Relaxed structures from a DFT study of atomic F adsorbed on Si-terminated Mo3Si(110)

They can include metastable forms and reference structures, such as a clean host or a free molecule. Learned potentials proposed many of the starting structures, and made any amorphous part.

A slab (FMo48Si24), relaxed in rev-vdW-DF2 with the first 32 atoms held:
73
Lattice="11.9807 0 0 -3.9936 11.2955 0 0 0 22.5" pbc="T T F"
Si 5.99 0 6
Si 9.984 1.412 6
Si 1.997 2.824 6
Si 5.99 4.236 6
Si -1.997 5.648 6
Si 1.997 7.06 6
Si 5.99 8.472 6
Si -1.997 9.884 6
Mo 0.499 0.706 6.865
Mo 3.494 0.706 6.865
Mo -0.499 3.53 6.865
Mo 8.486 3.53 6.865
Mo 4.493 6.354 6.865
Mo 7.488 6.354 6.865
Mo 0.499 9.178 6.865
Mo 3.494 9.178 6.865
Mo 7.987 0.706 7.729
Mo 5.99 2.118 7.729
Mo 3.994 3.53 7.729
Mo 1.997 4.942 7.729
Mo 0 6.354 7.729
Mo -1.997 7.766 7.729
Mo 7.987 9.178 7.729
Mo 5.99 10.589 7.729
Mo 1.498 2.118 8.594
Mo 10.483 2.118 8.594
Mo 6.489 4.942 8.594
Mo 9.485 4.942 8.594
Mo 2.496 7.766 8.594
Mo 5.491 7.766 8.594
Mo -1.498 10.589 8.594
Mo 1.498 10.589 8.594
Si 0.008 0.014 9.438
Si 3.985 1.396 9.438
Si 7.997 2.836 9.438
Si -0.005 4.229 9.449
Si 4.006 5.659 9.435
Si 7.975 7.047 9.438
Si 0.007 8.488 9.435
Si 3.985 9.871 9.439
Mo 9.425 0.621 10.322
Mo 6.551 0.788 10.317
Mo 5.436 3.441 10.316
Mo 2.556 3.61 10.308
Mo 1.449 6.285 10.329
Mo -1.442 6.437 10.308
Mo -2.561 9.095 10.316
Mo 6.547 9.262 10.317
Mo 1.998 0.707 11.163
Mo -0.001 2.116 11.165
Mo 9.982 3.529 11.165
Mo 7.988 4.943 11.163
Mo 5.986 6.354 11.161
Mo 3.982 7.764 11.159
Mo 1.999 9.167 11.159
Mo 0.001 10.586 11.161
Mo 4.445 2.053 12.105
Mo 7.529 2.177 12.109
Mo 0.475 4.909 12.081
Mo 3.531 5.012 12.078
Mo 8.44 7.7 12.105
Mo -0.446 7.824 12.078
Mo 4.445 10.524 12.11
Mo 7.53 10.648 12.109
Si 6.031 0.06 12.685
Si 9.937 1.346 12.692
Si 2.041 2.9 12.685
Si 5.941 4.174 12.682
Si -1.941 5.715 12.685
Si 6.033 8.531 12.685
Si -2.039 9.817 12.682
Si 1.984 7.042 12.836
F 2.206 7.357 14.43

A slab (FMo48Si24), relaxed in rev-vdW-DF2 with the first 32 atoms held:
73
Lattice="11.9807 0 0 -3.9936 11.2955 0 0 0 22.5" pbc="T T F"
Si 5.99 0 6
Si 9.984 1.412 6
Si 1.997 2.824 6
Si 5.99 4.236 6
Si -1.997 5.648 6
Si 1.997 7.06 6
Si 5.99 8.472 6
Si -1.997 9.884 6
Mo 0.499 0.706 6.865
Mo 3.494 0.706 6.865
Mo -0.499 3.53 6.865
Mo 8.486 3.53 6.865
Mo 4.493 6.354 6.865
Mo 7.488 6.354 6.865
Mo 0.499 9.178 6.865
Mo 3.494 9.178 6.865
Mo 7.987 0.706 7.729
Mo 5.99 2.118 7.729
Mo 3.994 3.53 7.729
Mo 1.997 4.942 7.729
Mo 0 6.354 7.729
Mo -1.997 7.766 7.729
Mo 7.987 9.178 7.729
Mo 5.99 10.589 7.729
Mo 1.498 2.118 8.594
Mo 10.483 2.118 8.594
Mo 6.489 4.942 8.594
Mo 9.485 4.942 8.594
Mo 2.496 7.766 8.594
Mo 5.491 7.766 8.594
Mo -1.498 10.589 8.594
Mo 1.498 10.589 8.594
Si 0.005 0.013 9.438
Si 3.99 1.393 9.439
Si 7.988 2.825 9.442
Si -0.013 4.223 9.438
Si 4.004 5.656 9.438
Si 7.98 7.043 9.438
Si 0.009 8.484 9.434
Si 3.977 9.874 9.439
Mo 9.399 0.643 10.318
Mo 6.559 0.804 10.336
Mo 5.46 3.428 10.318
Mo 2.557 3.613 10.31
Mo 1.435 6.267 10.314
Mo -1.442 6.432 10.316
Mo -2.557 9.09 10.314
Mo 6.548 9.263 10.31
Mo 0.007 2.118 11.147
Mo 5.989 6.36 11.148
Mo 1.996 0.697 11.158
Mo 9.971 3.513 11.173
Mo 7.975 4.925 11.174
Mo 3.986 7.762 11.158
Mo 1.987 9.17 11.156
Mo -0.003 10.578 11.156
Mo 4.444 2.038 12.086
Mo 0.451 4.875 12.1
Mo 3.521 5.005 12.102
Mo 8.44 7.698 12.1
Mo -0.46 7.822 12.107
Mo 4.433 10.517 12.086
Mo 7.539 10.636 12.102
Mo 7.62 2.306 12.3
Si 6.032 0.059 12.685
Si 10.003 1.311 12.675
Si 2.041 2.882 12.679
Si 5.89 4.219 12.675
Si -1.957 5.704 12.687
Si 1.943 6.998 12.688
Si 6.03 8.533 12.679
Si -2.037 9.812 12.688
F 7.64 2.332 14.231
